Relaxed surfaces of Cs2Zr3Nb6C6Sn4 (R-3)

Miller indices refer to the conventional cell with roughly a = 5.5 Å, c = 48.8 Å. A slab's termination, or an adsorbate's site, needn't be the most stable one. Unless it was free, the lattice is the bulk crystal's, which may come from another functional.

A (0001) slab (6 C, 2 Cs, 6 Nb, 4 Sn and 3 Zr atoms), relaxed in r2SCAN:
21
Lattice="5.5891 0 0 -2.7945 4.8403 0 0 0 30.3168" pbc="T T F"
Cs 0 0 8.185
Sn 2.795 1.613 10.227
Sn 0 3.227 10.227
Nb 3.705 0 12.614
Nb 0.942 1.632 12.614
Nb -1.852 3.208 12.614
C 1.877 0 13.7
C -0.939 1.625 13.7
C 1.856 3.215 13.7
Zr 0 0 15.158
Zr 2.795 1.613 15.159
Zr 0 3.227 15.158
C 3.712 0 16.617
C 0.938 1.626 16.617
C -1.856 3.215 16.617
Nb 1.885 0 17.703
Nb -0.942 1.632 17.703
Nb 1.853 3.208 17.703
Sn 2.795 1.613 20.09
Sn 0 3.227 20.09
Cs 0 0 22.131
